Relaxed crystal structures

K2PtAs2 (Cmcm), relaxed in HSEsol:
{"group": "Cmcm", "cell": {"a": 6.344, "b": 14.149, "c": 6.121}, "sites": [["K", "4c", 0, 0.2035, 0.25], ["K", "4c", 0, 0.5806, 0.25], ["Pt", "4a", 0, 0, 0], ["As", "8g", 0.19, 0.8906, 0.25]]}

K2PdAs2 (Cmcm), relaxed in HSEsol:
{"group": "Cmcm", "cell": {"a": 6.473, "b": 14.28, "c": 5.971}, "sites": [["K", "4c", 0, 0.2062, 0.25], ["K", "4c", 0, 0.5803, 0.25], ["Pd", "4a", 0, 0, 0], ["As", "8g", 0.1842, 0.8889, 0.25]]}

Cs2PdAs2 (Cmcm), relaxed in HSEsol:
{"group": "Cmcm", "cell": {"a": 7.005, "b": 14.922, "c": 6.318}, "sites": [["Cs", "4c", 0, 0.2081, 0.25], ["Cs", "4c", 0, 0.5856, 0.25], ["Pd", "4a", 0, 0, 0], ["As", "8g", 0.1698, 0.8994, 0.25]]}

Cs2MgAs2 (Cmcm), relaxed in HSEsol:
{"group": "Cmcm", "cell": {"a": 7.159, "b": 16.303, "c": 6.116}, "sites": [["Cs", "4c", 0, 0.22, 0.25], ["Cs", "4c", 0, 0.5785, 0.25], ["Mg", "4a", 0, 0, 0], ["As", "8g", 0.1821, 0.8955, 0.25]]}

K2BeAs2 (C2/c), relaxed in HSEsol:
{"group": "C2/c", "cell": {"a": 12.625, "b": 7.664, "c": 5.482, "beta": 102.54}, "sites": [["K", "8f", 0.1558, 0.3613, 0.675], ["Be", "4e", 0, 0.9444, 0.25], ["As", "8f", 0.076, 0.1872, 0.1342]]}

Cs2BeAs2 (C2/c), relaxed in HSEsol:
{"group": "C2/c", "cell": {"a": 13.99, "b": 8.287, "c": 5.622, "beta": 104.27}, "sites": [["Cs", "8f", 0.1585, 0.3486, 0.694], ["Be", "4e", 0, 0.9462, 0.25], ["As", "8f", 0.0677, 0.1724, 0.1379]]}

Cs2BeAs2 (C2/c), relaxed in HSEsol:
{"group": "C2/c", "cell": {"a": 6.991, "b": 17.066, "c": 5.301, "beta": 101.35}, "sites": [["Cs", "4e", 0, 0.2426, 0.75], ["Cs", "4e", 0.5, 0.0781, 0.75], ["Be", "4e", 0, 0.9732, 0.25], ["As", "8f", 0.1424, 0.0848, 0.14]]}

Cs2PtAs2 (Cmcm), relaxed in HSEsol:
{"group": "Cmcm", "cell": {"a": 6.909, "b": 14.846, "c": 6.441}, "sites": [["Cs", "4c", 0, 0.2059, 0.25], ["Cs", "4c", 0, 0.5858, 0.25], ["Pt", "4a", 0, 0, 0], ["As", "8g", 0.1733, 0.9012, 0.25]]}

Na2BeAs2 (P-421m), relaxed in HSEsol:
{"group": "P-42_1m", "cell": {"a": 5.454, "c": 6.278}, "sites": [["Na", "4e", 0.1932, 0.6932, 0.6586], ["Be", "2a", 0, 0, 0], ["As", "4e", 0.1649, 0.6649, 0.1727]]}

K2ZnAs2 (C2/c), relaxed in HSEsol:
{"group": "C2/c", "cell": {"a": 12.379, "b": 8.1, "c": 5.716, "beta": 101.74}, "sites": [["K", "8f", 0.1564, 0.3721, 0.6711], ["Zn", "4e", 0, 0.939, 0.25], ["As", "8f", 0.0786, 0.2079, 0.1394]]}

K2PdAs2 (Cmcm), relaxed in HSEsol:
{"group": "Cmcm", "cell": {"a": 12.899, "b": 6.864, "c": 6.585}, "sites": [["K", "8g", 0.1494, 0.3083, 0.25], ["Pd", "4a", 0, 0, 0], ["As", "8g", 0.0921, 0.7939, 0.25]]}

Cs2PtAs2 (Cmcm), relaxed in r2SCAN:
{"group": "Cmcm", "cell": {"a": 13.899, "b": 7.472, "c": 7.017}, "sites": [["Cs", "8g", 0.1476, 0.3169, 0.25], ["Pt", "4a", 0, 0, 0], ["As", "8g", 0.0869, 0.8231, 0.25]]}

K2PtAs2 (Cmcm), relaxed in r2SCAN:
{"group": "Cmcm", "cell": {"a": 12.985, "b": 6.845, "c": 6.803}, "sites": [["K", "8g", 0.1463, 0.3053, 0.25], ["Pt", "4a", 0, 0, 0], ["As", "8g", 0.0932, 0.7986, 0.25]]}

Rb2PdAs2 (Cmcm), relaxed in r2SCAN:
{"group": "Cmcm", "cell": {"a": 13.379, "b": 7.196, "c": 6.803}, "sites": [["Rb", "8g", 0.1488, 0.3135, 0.25], ["Pd", "4a", 0, 0, 0], ["As", "8g", 0.0896, 0.8052, 0.25]]}

Cs2PtAs2 (Cmcm), relaxed in HSEsol:
{"group": "Cmcm", "cell": {"a": 13.738, "b": 7.37, "c": 6.911}, "sites": [["Cs", "8g", 0.1483, 0.3168, 0.25], ["Pt", "4a", 0, 0, 0], ["As", "8g", 0.0872, 0.821, 0.25]]}
